Relaxed structures: AgCu2VSe4

In AgCu2VSe4, every V atom was replaced by P or As. Each began in the structure of AgCu2VSe4, and the atoms and the lattice relaxed within its symmetry.

AgCu2VSe4 (P-42m), relaxed in PBEsol (VASP):
{"group": "P-42m", "cell": {"a": 5.554, "c": 5.951}, "sites": [["Ag", "1a", 0, 0, 0], ["Cu", "2f", 0, 0.5, 0.5], ["Se", "4n", 0.2496, 0.2496, 0.2786], ["V", "1c", 0, 0, 0.5]]}

AgCu2VSe4 (P-42m), relaxed in r2SCAN (GPAW):
{"group": "P-42m", "cell": {"a": 5.631, "c": 6.088}, "sites": [["Ag", "1a", 0, 0, 0], ["Cu", "2f", 0, 0.5, 0.5], ["Se", "4n", 0.2461, 0.2461, 0.2833], ["V", "1c", 0, 0, 0.5]]}

AgCu2VSe4 (P-42m), relaxed in optB88-vdW (SIESTA):
{"group": "P-42m", "cell": {"a": 5.681, "c": 6.128}, "sites": [["Ag", "1a", 0, 0, 0], ["Cu", "2f", 0, 0.5, 0.5], ["Se", "4n", 0.2492, 0.2492, 0.279], ["V", "1c", 0, 0, 0.5]]}

AgCu2PSe4 (P-42m), relaxed in optB88-vdW (SIESTA):
{"group": "P-42m", "cell": {"a": 5.959, "c": 6.703}, "sites": [["Ag", "1a", 0, 0, 0], ["Cu", "2f", 0, 0.5, 0.5], ["P", "1c", 0, 0, 0.5], ["Se", "4n", 0.2229, 0.2229, 0.2998]]}

AgCu2AsSe4 (P-42m), relaxed in r2SCAN (GPAW) (doubtful: it relaxed to a cell whose proportions differ from the given one's by over 8%):
{"group": "P-42m", "cell": {"a": 5.292, "c": 6.209}, "sites": [["Ag", "1a", 0, 0, 0], ["As", "1c", 0, 0, 0.5], ["Cu", "2f", 0, 0.5, 0.5], ["Se", "4n", 0.2953, 0.2953, 0.2552]]}

AgCu2AsSe4 (P-42m), relaxed in optB88-vdW (SIESTA):
{"group": "P-42m", "cell": {"a": 5.465, "c": 5.902}, "sites": [["Ag", "1a", 0, 0, 0], ["As", "1c", 0, 0, 0.5], ["Cu", "2f", 0, 0.5, 0.5], ["Se", "4n", 0.3015, 0.3015, 0.2397]]}

AgCu2PSe4 (P-42m), held on the lattice of AgCu2VSe4, relaxed in PBEsol (VASP):
{"group": "P-42m", "cell": {"a": 5.554, "c": 5.951}, "sites": [["Ag", "1a", 0, 0, 0], ["Cu", "2f", 0, 0.5, 0.5], ["P", "1c", 0, 0, 0.5], ["Se", "4n", 0.2669, 0.2669, 0.2663]]}

AgCu2PSe4 (P-42m), held on the lattice of AgCu2VSe4, relaxed in optB88-vdW (SIESTA):
{"group": "P-42m", "cell": {"a": 5.681, "c": 6.128}, "sites": [["Ag", "1a", 0, 0, 0], ["Cu", "2f", 0, 0.5, 0.5], ["P", "1c", 0, 0, 0.5], ["Se", "4n", 0.2762, 0.2762, 0.2602]]}
